Relaxed structures from a DFT study of an adlayer of CH3O on Ni/Si-terminated NiSi(010) (axes b < a < c)

They can include metastable forms and reference structures, such as a clean host or a free molecule. Learned potentials proposed many of the starting structures, and made any amorphous part.

A slab (C14H42Ni40O14Si40), relaxed in rev-vdW-DF2 with the first 32 atoms held:
150
Lattice="11.2008 0 0 -5.6004 10.3126 0 0 0 25" pbc="T T F"
Ni 1.742 0.04 6
Ni 7.342 0.04 6
Si -0.473 0.931 6
Si 5.128 0.931 6
Ni 1.058 2.618 6
Ni 6.659 2.618 6
Si 3.273 3.509 6
Si 8.873 3.509 6
Ni 1.742 5.196 6
Ni 7.343 5.196 6
Si -0.473 6.087 6
Si 5.128 6.087 6
Ni 1.058 7.774 6
Ni 6.659 7.774 6
Si -2.328 8.666 6
Si 3.273 8.666 6
Si 2.328 1.647 7.682
Si 7.928 1.647 7.682
Ni -1.058 2.538 7.682
Ni 4.542 2.538 7.682
Si 0.473 4.225 7.682
Si 6.073 4.225 7.682
Ni -1.742 5.117 7.682
Ni 3.858 5.117 7.682
Si -3.273 6.803 7.682
Si 2.328 6.803 7.682
Ni -1.058 7.695 7.682
Ni 4.542 7.695 7.682
Si 0.473 9.382 7.682
Si 6.073 9.382 7.682
Ni -1.742 10.273 7.682
Ni 3.858 10.273 7.682
Si -0.366 0.97 9.237
Ni 7.312 0.026 9.345
Si 5.125 0.931 9.338
Si 8.824 3.546 9.312
Ni 1.77 5.212 9.326
Si -0.418 6.074 9.322
Si 3.23 8.597 9.338
Ni 1.765 0.062 9.375
Ni 1.097 2.639 9.414
Ni 6.616 2.638 9.359
Si 3.263 3.504 9.36
Ni 7.292 5.236 9.365
Si 5.084 6.15 9.363
Ni 1.093 7.769 9.364
Ni 6.695 7.808 9.411
Si -2.305 8.684 9.356
Ni 3.894 10.294 10.674
Si 7.98 1.619 10.92
Ni -0.935 7.66 10.888
Ni -1.093 2.541 10.974
Si 0.467 4.258 10.982
Si 5.86 4.26 10.954
Ni -1.645 5.043 10.95
Si -3.009 6.864 10.965
Ni 4.493 7.716 11.013
Ni -1.69 10.249 10.993
Ni 4.433 2.487 11.068
Ni 3.733 5.181 11.082
Si 0.491 9.392 11.078
Si 6.023 9.482 11.085
Si 2.255 1.46 11.252
Si 2.3 6.981 11.263
Ni 7.389 5.249 12.187
Ni 6.65 2.675 12.285
Ni 6.797 7.862 12.337
Ni 7.488 0.063 12.515
Si 10.605 0.91 12.521
Si 5.315 6.201 12.53
Si 5.297 0.911 12.625
Ni 0.942 2.634 12.6
Si 3.111 3.527 12.625
Si 8.748 3.508 12.583
Ni 1.598 5.264 12.618
Ni 0.852 7.842 12.715
Ni -4.207 10.294 13.099
O 9.286 0.429 13.504
O -1.539 7.808 13.893
O 0.762 4.087 13.955
H -2.032 5.779 13.953
H -0.305 6.16 13.964
O 3.707 3.428 14.149
O 5.098 5.757 14.116
O 4.774 0.698 14.189
O 9.212 3.273 14.168
Si -3.138 8.317 14.174
H 5.921 3.863 14.281
H 7.096 5.225 14.302
C -1.282 6.483 14.35
C 6.089 4.901 14.624
O 3.447 7.853 14.75
Si 1.797 7.97 14.815
C 9.42 0.559 14.925
H 2.983 5.188 15.023
H 10.174 1.324 15.145
H 6.53 1.406 15.056
C 5.447 1.386 15.243
H 8.452 0.871 15.321
H 5.055 2.402 15.329
C 0.338 4.001 15.291
C 3.349 4.194 15.293
O -3.811 7.22 15.255
H 4.124 9.913 15.341
Si 1.728 0.402 15.351
H 7.538 3.027 15.394
C 8.546 3.463 15.401
H -0.589 4.558 15.455
H -1.27 6.443 15.45
O -2.66 9.45 15.519
H 0.158 2.947 15.56
H 5.264 7.689 15.64
H 8.472 4.531 15.657
H 6.071 4.929 15.725
O 1.393 9.338 15.719
H 2.603 3.645 15.849
O 1.362 6.711 15.848
H 4.236 4.295 15.936
C 4.215 7.62 15.927
H 1.079 4.415 15.979
H -0.671 9.195 15.968
O 2.45 1.666 16.139
H 5.274 0.858 16.183
H 9.132 2.967 16.191
H 4.007 6.622 16.347
C -1.631 9.162 16.49
O -4.937 10.123 16.523
C 7.355 7.069 16.658
H 4.016 8.374 16.708
H 6.476 6.463 16.928
H -1.793 8.171 16.922
H -2.95 6.532 17.024
H 7.812 0.327 17.107
C 1.678 9.674 17.064
C 0.895 6.68 17.174
H -3.941 8.036 17.176
H 0.236 5.804 17.309
H -1.687 9.911 17.287
H 10.068 0.253 17.443
H 0.028 1.609 17.41
H 0.317 7.576 17.448
C -0.064 0.513 17.508
C 2.723 1.855 17.514
H 3.802 2.047 17.646
H 2.29 8.922 17.583
H 0.739 9.797 17.635
H 2.173 2.736 17.889
H 1.737 6.583 17.886
H 2.44 0.987 18.131
H 0.29 0.227 18.515

A slab (C14H42Ni40O14Si40), relaxed in rev-vdW-DF2 with the first 32 atoms held:
150
Lattice="11.2008 0 0 -5.6004 10.3126 0 0 0 25" pbc="T T F"
Ni 1.742 0.04 6
Ni 7.342 0.04 6
Si -0.473 0.931 6
Si 5.128 0.931 6
Ni 1.058 2.618 6
Ni 6.659 2.618 6
Si 3.273 3.509 6
Si 8.873 3.509 6
Ni 1.742 5.196 6
Ni 7.343 5.196 6
Si -0.473 6.087 6
Si 5.128 6.087 6
Ni 1.058 7.774 6
Ni 6.659 7.774 6
Si -2.328 8.666 6
Si 3.273 8.666 6
Si 2.328 1.647 7.682
Si 7.928 1.647 7.682
Ni -1.058 2.538 7.682
Ni 4.542 2.538 7.682
Si 0.473 4.225 7.682
Si 6.073 4.225 7.682
Ni -1.742 5.117 7.682
Ni 3.858 5.117 7.682
Si -3.273 6.803 7.682
Si 2.328 6.803 7.682
Ni -1.058 7.695 7.682
Ni 4.542 7.695 7.682
Si 0.473 9.382 7.682
Si 6.073 9.382 7.682
Ni -1.742 10.273 7.682
Ni 3.858 10.273 7.682
Ni 1.046 2.62 9.285
Si -0.401 6.04 9.323
Si 5.156 6.074 9.296
Ni 1.086 7.794 9.327
Ni 6.668 7.796 9.327
Si -2.336 8.755 9.348
Ni 7.308 0.086 9.428
Si -0.526 0.977 9.371
Si 5.11 0.986 9.354
Ni 6.657 2.638 9.352
Si 3.325 3.527 9.392
Si 8.893 3.462 9.381
Ni 1.785 5.205 9.398
Ni 7.343 5.164 9.356
Si 3.267 8.724 9.371
Ni 1.69 0.082 9.46
Si -3.031 6.796 10.749
Ni -0.998 7.659 10.788
Ni -1.641 4.99 10.933
Ni 4.579 7.627 10.921
Ni 3.863 0.034 11.005
Ni 9.411 0.009 11.019
Si 2.348 1.774 10.995
Si 0.443 4.089 10.972
Ni 3.933 5.158 11.04
Si 2.43 6.948 11.005
Si 0.348 9.409 11.001
Si 5.879 9.395 11.021
Si 7.868 1.708 11.13
Si 6.087 4.213 11.058
Ni -1.16 2.507 11.249
Ni 4.493 2.595 11.211
Ni 1.708 0.078 12.296
Ni 1.816 5.192 12.251
Ni 7.546 5.401 12.351
Ni 0.918 7.717 12.396
Ni -4.136 7.858 12.359
Si 5.427 6.196 12.483
Ni 1.698 10.277 12.463
Si 5.22 0.955 12.687
Ni 1.168 2.683 12.661
Ni 6.608 2.747 12.715
Si -0.358 0.946 12.765
Si 3.286 3.634 12.917
Si 8.748 3.597 12.865
O -0.755 6.656 13.262
H -0.454 4.62 13.609
H 0.99 5.671 13.747
Si -2.39 7.026 13.654
C -0.11 5.599 13.928
O 4.278 8.473 13.876
O 4.934 5.917 14.034
Si 2.788 9.177 14.133
Si -2.81 10.032 14.099
O 10.075 0.767 14.244
O -1.738 8.644 14.208
O 4.201 0.781 14.271
O 1.809 7.755 14.27
O 9.277 3.388 14.433
O 3.897 3.618 14.442
H 6.168 7.871 14.364
H 2.728 5.924 14.508
O 1.469 2.46 14.562
O 6.568 2.65 14.601
H 6.84 6.024 14.816
C 5.334 8.451 14.8
H 8.217 1.485 15.044
C 5.879 5.568 15.033
H -0.227 5.689 15.017
H 0.047 9.313 15.006
H 5.737 9.437 14.986
H 6.677 0.64 15.101
H 6.023 4.483 15.054
C 2.35 6.748 15.124
O -2.434 6.467 15.226
C 7.164 1.612 15.303
H -0.113 3.543 15.33
H -0.34 7.614 15.346
C -0.75 8.617 15.274
H 1.456 4.36 15.422
C 0.953 3.384 15.475
H 0.439 1.049 15.563
C 10.556 0.992 15.58
C 4.373 1.283 15.634
H 5.072 2.103 15.566
O -3.396 9.881 15.635
C 8.847 3.844 15.709
H 7.862 4.306 15.66
H 3.192 7.144 15.705
C 3.773 3.977 15.799
H 1.578 6.388 15.825
H 5.053 7.984 15.763
O 2.859 9.504 15.791
H 3.549 5.039 15.923
H 3.392 1.622 15.95
H -1.047 1.931 15.951
H 5.52 5.936 16.006
H -1.625 4.561 16.108
H 10.192 0.187 16.222
H -1.232 8.891 16.219
H 4.746 0.488 16.286
H 3.005 3.395 16.308
H 4.727 3.784 16.306
H 7.077 1.797 16.397
H 8.797 2.993 16.399
H -3.637 7.672 16.432
H 1.086 3.017 16.519
C -2.918 6.845 16.493
H 1.332 8.418 16.736
C 2.075 9.214 16.914
H 7.788 5.981 16.968
C -3.559 10.232 16.984
H 1.838 0.994 17.113
H -2.079 7.148 17.145
H 1.536 10.111 17.266
H -4.417 9.675 17.394
H -2.66 9.973 17.574
H 2.735 8.872 17.734

A slab (C14H42Ni40O14Si40), relaxed in rev-vdW-DF2 with the first 32 atoms held:
150
Lattice="11.2008 0 0 -5.6004 10.3126 0 0 0 25" pbc="T T F"
Ni 1.742 0.04 6
Ni 7.342 0.04 6
Si -0.473 0.931 6
Si 5.128 0.931 6
Ni 1.058 2.618 6
Ni 6.659 2.618 6
Si 3.273 3.509 6
Si 8.873 3.509 6
Ni 1.742 5.196 6
Ni 7.343 5.196 6
Si -0.473 6.087 6
Si 5.128 6.087 6
Ni 1.058 7.774 6
Ni 6.659 7.774 6
Si -2.328 8.666 6
Si 3.273 8.666 6
Si 2.328 1.647 7.682
Si 7.928 1.647 7.682
Ni -1.058 2.538 7.682
Ni 4.542 2.538 7.682
Si 0.473 4.225 7.682
Si 6.073 4.225 7.682
Ni -1.742 5.117 7.682
Ni 3.858 5.117 7.682
Si -3.273 6.803 7.682
Si 2.328 6.803 7.682
Ni -1.058 7.695 7.682
Ni 4.542 7.695 7.682
Si 0.473 9.382 7.682
Si 6.073 9.382 7.682
Ni -1.742 10.273 7.682
Ni 3.858 10.273 7.682
Si -0.45 0.986 9.316
Ni 6.652 2.653 9.327
Si 5.119 6.056 9.34
Ni 1.037 7.764 9.31
Ni 6.66 7.766 9.316
Si 3.238 8.645 9.342
Ni 1.71 0.058 9.43
Ni 7.307 0.052 9.398
Si 5.1 0.987 9.374
Ni 1.06 2.664 9.351
Si 3.306 3.502 9.4
Si 8.934 3.566 9.387
Ni 1.757 5.174 9.366
Ni 7.356 5.214 9.379
Si -0.464 6.025 9.375
Si -2.3 8.71 9.395
Si 8.03 1.728 10.914
Si 2.353 6.816 10.915
Si -3.138 6.884 10.915
Si 5.88 9.296 10.923
Ni 3.834 10.28 10.856
Ni 3.846 0.008 11.002
Si 5.996 4.244 10.953
Ni 4.519 7.545 10.962
Ni -0.982 7.576 11.004
Si 0.291 9.395 10.951
Si 2.299 1.761 11.08
Ni -1.04 2.582 11.131
Si 0.555 4.172 11.13
Ni 4.472 2.539 11.213
Ni -1.625 5.122 11.222
Ni 3.865 5.098 11.153
Ni -3.885 10.289 12.227
Ni 7.317 0.09 12.265
Ni 6.747 2.734 12.365
Ni 7.35 5.322 12.358
Ni 6.849 7.893 12.42
Ni 1.342 8.026 12.414
Si -0.341 0.853 12.47
Ni 1.771 5.33 12.572
Si 8.78 3.519 12.741
Si 3.188 3.525 12.838
Si 5.28 1.04 12.86
Ni 1.101 2.629 12.854
Si 4.372 6.541 13.014
Si -1.271 6.562 13.09
O 0.264 6.046 13.735
O 5.889 5.987 13.664
Si 3.02 9.336 13.739
Si -2.683 9.381 13.784
O 9.899 0.307 13.903
O 4.342 8.113 13.978
O -1.336 8.215 14.002
O 6.019 2.024 14.147
O 3.153 5.98 14.12
O 4.102 0.389 14.166
O 9.212 3.107 14.321
O 3.882 3.474 14.348
O -2.259 5.928 14.347
H 5.674 4.14 14.592
H -0.439 4.294 14.584
H 0.419 9.136 14.62
H 7.251 4.939 14.723
C 0.24 5.105 14.831
C 6.182 5.089 14.761
H 1.225 4.656 14.903
H 6.145 8.591 14.869
O 1.32 2.436 15.024
H 1.938 7.367 15.036
C -0.357 8.486 15.034
H 7.769 1.425 15.064
H -0.613 1.793 15.075
C 10.454 0.729 15.179
C 5.185 8.169 15.158
H 0.234 0.273 15.321
C 6.707 1.534 15.28
C 2.663 6.603 15.31
O -3.384 9.35 15.307
O 2.527 9.446 15.332
H 0.087 7.543 15.352
C 3.893 1.011 15.467
H 2.859 1.378 15.479
H 4.575 1.836 15.52
H -3.382 7.202 15.525
H 6.309 0.564 15.587
C -2.568 6.482 15.624
H 5.322 7.167 15.564
C 8.931 3.393 15.673
C 3.632 3.918 15.659
H 5.916 5.534 15.733
H 7.906 3.738 15.836
H -0.04 5.611 15.77
H 2.571 4.002 15.86
H 4.12 4.872 15.852
H 2.18 5.858 15.941
H 3.46 7.044 15.908
H 4.703 8.788 15.912
H -0.846 8.956 15.893
H 9.743 0.468 15.963
H 6.558 2.243 16.116
H -1.573 4.141 16.066
H -1.71 6.968 16.102
H 4.123 0.298 16.266
H 9.066 2.482 16.272
H -2.892 5.682 16.298
C 1.029 2.58 16.357
H 4.046 3.204 16.387
H 0.708 3.61 16.668
C -3.427 9.296 16.707
C 2.381 9.282 16.706
H 0.22 1.917 16.756
H 1.735 8.416 16.942
H 1.909 2.35 17.014
H -4.254 8.632 17.022
H 1.91 10.181 17.144
H -3.619 10.298 17.124
H -2.501 8.897 17.158
H 3.345 9.126 17.229
